Relaxed surfaces of KTi2Te2O (P4/mmm)

Miller indices refer to the conventional cell with roughly a = 4.0 Å, c = 8.2 Å. A slab's termination, or an adsorbate's site, needn't be the most stable one. Unless it was free, the lattice is the bulk crystal's, which may come from another functional.

A (214) slab (16 K, 16 O, 32 Te and 32 Ti atoms, net moment 5.8 μB), relaxed in r2SCAN+rVV10 with the first 30 atoms held:
96
Lattice="11.6355 0 0 -5.8356 17.477 0 0 0 26.5299" pbc="T T F"
Te 5.741 12.601 11.846
Te 2.941 3.896 11.941
Ti 5.801 3.879 11.893
Te 8.669 3.866 11.856
Te 0.013 12.631 11.931
Ti 2.881 12.618 11.894
K -0.018 1.937 12.579
O 5.8 1.937 12.579
Ti 4.341 6.307 12.579
K -2.936 10.675 12.579
O 2.882 10.675 12.579
Ti 1.423 15.043 12.58
Te 5.751 8.719 13.228
Te 2.823 17.454 13.218
Te 2.93 0.007 13.302
Te 0.023 8.749 13.312
Ti 2.883 8.732 13.264
Ti -0.037 17.471 13.266
Ti 4.341 2.419 13.951
O 2.882 6.79 13.951
K 8.7 6.79 13.951
Ti 1.423 11.161 13.95
O -0.036 15.529 13.951
K 5.782 15.529 13.951
Ti 2.881 4.848 14.637
Te 5.741 4.831 14.589
Ti -0.035 13.586 14.635
Te 2.834 13.573 14.599
Te 0.013 4.861 14.674
Te -2.895 13.603 14.684
Te 3.103 15.756 7.654
Te 6.004 7.009 7.753
Ti 5.797 15.218 7.872
K 3.315 5.021 8.473
O 5.705 13.485 8.474
K 0.308 13.698 8.46
O 8.686 4.697 8.693
Te -2.894 11.493 8.72
Te 0.004 2.586 8.815
Ti 7.263 9.123 8.827
Ti 10.338 0.147 9.094
Te 5.953 2.936 9.142
Te 3.023 11.694 9.166
Ti 5.977 11.708 9.224
Ti 8.921 2.979 9.272
Ti 7.334 5.414 9.733
K 3.091 1.113 9.848
Ti 4.345 14.26 9.841
O 8.716 0.983 9.88
O 5.836 9.747 9.91
K 0.048 9.772 9.857
Te -5.225 16.242 10.33
Te 8.738 7.749 10.617
Te 2.92 7.787 10.55
Ti 5.775 7.751 10.579
Te -0.069 16.506 10.551
Ti 2.711 16.497 10.551
K -0.074 5.627 10.994
Ti 7.228 1.464 11.183
O 5.802 5.825 11.178
Ti 4.309 10.201 11.222
K -2.769 14.275 11.229
O 2.881 14.59 11.226
Ti 1.454 7.263 15.347
O -0.035 11.614 15.304
K 5.616 11.928 15.301
Ti -1.463 16.003 15.308
O 2.88 2.902 15.352
K 8.756 3.1 15.536
Te -0.056 0.978 15.913
Te 5.762 0.939 15.979
Ti 2.907 0.976 15.95
Ti 0.135 9.706 15.979
Te 2.915 9.698 15.979
Te 8.071 9.962 16.2
O -2.989 16.457 16.62
K 5.591 7.613 16.682
O -0.034 7.743 16.65
Ti -1.499 11.943 16.689
K 2.798 16.432 16.673
Ti 1.347 3.313 16.797
Ti -0.239 5.747 17.258
Ti -3.131 14.495 17.306
Te 2.729 5.791 17.387
Ti -1.656 8.58 17.436
Te -0.177 14.51 17.364
Te 8.678 6.14 17.715
Ti -4.417 17.081 17.703
O -0.004 4.03 17.837
Te 5.74 14.71 17.81
K 5.366 3.706 18.057
K 2.538 12.505 18.07
O -2.858 12.719 18.056
Ti -2.951 10.986 18.658
Te 2.678 1.717 18.777
Te -0.256 10.447 18.876

A (112) slab (12 K, 12 O, 24 Te and 24 Ti atoms, net moment 0.1 μB), relaxed in r2SCAN+rVV10 with the first 24 atoms held:
72
Lattice="11.6533 0 0 5.8267 10.0714 0 0 0 28.6707" pbc="T T F"
K 2.913 1.665 12.533
K 8.74 1.665 12.533
O 5.827 6.701 12.533
O 11.653 6.701 12.533
Ti 4.371 5.857 13.722
Ti 7.282 5.857 13.722
Ti 10.198 5.857 13.722
Ti 13.109 5.857 13.722
Te 8.74 8.318 13.68
Te 14.567 8.318 13.68
Te 5.827 3.385 13.753
Te 11.653 3.385 13.753
O 2.913 5.015 14.909
O 8.74 5.015 14.909
K 5.827 10.051 14.909
K 11.653 10.051 14.909
Te 2.913 1.712 16.138
Te 8.74 1.712 16.138
Ti 4.371 4.173 16.096
Ti 7.282 4.173 16.096
Ti 10.198 4.173 16.096
Ti 13.109 4.173 16.096
Te 5.827 6.645 16.065
Te 11.653 6.645 16.065
K 8.746 5.214 7.931
K 14.56 5.214 7.931
O 5.827 9.78 8.015
O 11.653 9.859 7.984
Te 2.93 1.701 8.871
Te 8.724 1.701 8.871
Te 11.653 6.806 8.941
Te 5.827 6.739 8.957
Ti 7.274 9.389 9.084
Ti 16.032 9.389 9.084
Ti 10.264 9.453 9.118
Ti 13.043 9.453 9.118
K 11.653 3.271 10.143
O 8.747 8.386 10.122
O 14.56 8.386 10.122
K 5.827 3.289 10.151
Ti 4.374 7.54 11.327
Ti 7.28 7.54 11.327
Ti 10.201 7.551 11.328
Ti 13.106 7.551 11.328
Te 8.746 5.09 11.401
Te 14.561 5.09 11.401
Te 5.827 10.004 11.398
Te 11.653 10.01 11.434
O 5.827 3.316 17.275
O 11.653 3.325 17.265
K 8.739 8.183 17.395
K 14.568 8.183 17.395
Te 5.827 9.972 18.276
Te 11.653 9.963 18.339
Ti 1.432 2.455 18.45
Ti 4.389 2.462 18.453
Ti 7.264 2.462 18.453
Ti 10.222 2.455 18.45
Te 2.914 4.884 18.505
Te 8.739 4.884 18.505
O 2.916 1.502 19.566
O 8.737 1.502 19.566
Ti 1.378 0.567 20.512
Ti 4.353 0.592 20.497
Ti 7.301 0.592 20.497
Ti 10.275 0.567 20.512
K 5.827 6.607 20.518
K 11.653 6.589 20.527
Te 11.653 2.929 20.938
Te 5.827 2.869 20.991
Te 8.732 8.671 21.586
Te 14.575 8.671 21.586

A (111) slab (16 K, 16 O, 32 Te and 32 Ti atoms, net moment 0.7 μB), relaxed in r2SCAN+rVV10 with the first 36 atoms held:
96
Lattice="11.6533 0 0 5.8267 17.4323 0 0 0 26.5431" pbc="T T F"
K 5.827 1.924 11.899
K 11.653 1.924 11.899
Ti 4.371 6.282 11.898
Ti 7.282 6.282 11.898
Ti 10.198 6.282 11.898
Ti 13.109 6.282 11.898
K 8.74 10.64 11.899
K 14.567 10.64 11.899
Ti 7.282 14.998 11.9
Ti 10.198 14.998 11.9
Ti 13.109 14.998 11.9
Ti 16.024 14.998 11.9
Te 2.913 3.926 12.609
Te 8.74 3.926 12.609
Te 5.827 12.628 12.604
Te 11.653 12.628 12.604
O 5.827 5.795 13.272
O 11.653 5.795 13.272
O 8.74 14.511 13.272
O 14.567 14.511 13.272
Te 2.913 7.664 13.934
Te 8.74 7.664 13.934
Te 5.827 16.394 13.939
Te 11.653 16.394 13.939
K 2.913 0.95 14.644
K 8.74 0.95 14.644
Ti 4.371 5.308 14.645
Ti 7.282 5.308 14.645
Ti 10.198 5.308 14.645
Ti 13.109 5.308 14.645
K 5.827 9.666 14.644
K 11.653 9.666 14.644
Ti 7.282 14.024 14.643
Ti 10.198 14.024 14.643
Ti 13.109 14.024 14.643
Ti 16.024 14.024 14.643
Te 8.706 9.156 7.831
Te 14.601 9.156 7.831
O 8.736 16.248 8.134
O 14.567 16.248 8.134
Te 5.83 0.918 8.49
Te 11.657 0.935 8.507
K 2.924 2.697 8.719
K 8.735 2.698 8.72
K 5.827 11.442 8.665
K 11.653 11.478 8.653
Ti 7.286 16.136 9.24
Ti 10.194 16.135 9.232
Ti 13.114 16.129 9.238
Ti 16.022 16.141 9.234
Ti 4.469 7.534 9.375
Ti 7.184 7.535 9.375
Ti 10.146 7.528 9.407
Ti 13.161 7.528 9.408
Te 5.827 5.11 9.638
Te 11.654 5.191 9.562
Te 8.74 13.559 9.864
Te 14.567 13.559 9.864
O 2.919 6.86 10.547
O 8.734 6.86 10.547
O 5.825 15.476 10.563
O 11.652 15.474 10.562
Te 11.653 8.759 11.298
Te 8.742 17.376 11.311
Te 14.566 17.376 11.311
Te 5.827 8.772 11.368
Te 5.827 2.904 15.211
Te 11.653 2.904 15.211
Te 8.739 11.582 15.246
Te 14.566 11.581 15.244
O 2.912 4.826 16.027
O 8.741 4.826 16.027
O 5.834 13.433 15.991
O 11.661 13.433 15.99
Te 5.826 6.683 16.725
Te 11.653 6.681 16.726
Te 8.745 15.151 16.921
Te 14.571 15.153 16.921
Ti 4.405 12.787 17.186
Ti 7.257 12.779 17.211
Ti 10.234 12.787 17.187
Ti 13.086 12.779 17.21
Ti 1.385 4.107 17.256
Ti 4.441 4.109 17.255
Ti 7.212 4.109 17.255
Ti 10.268 4.106 17.256
K 5.827 0.075 17.781
K 11.654 0.075 17.785
K 8.737 8.805 17.817
K 14.566 8.804 17.816
Te 2.914 2.012 18.147
Te 8.739 2.012 18.147
O 5.827 3.988 18.454
O 11.653 3.985 18.456
Te 5.812 11.041 18.696
Te 11.642 11.038 18.693
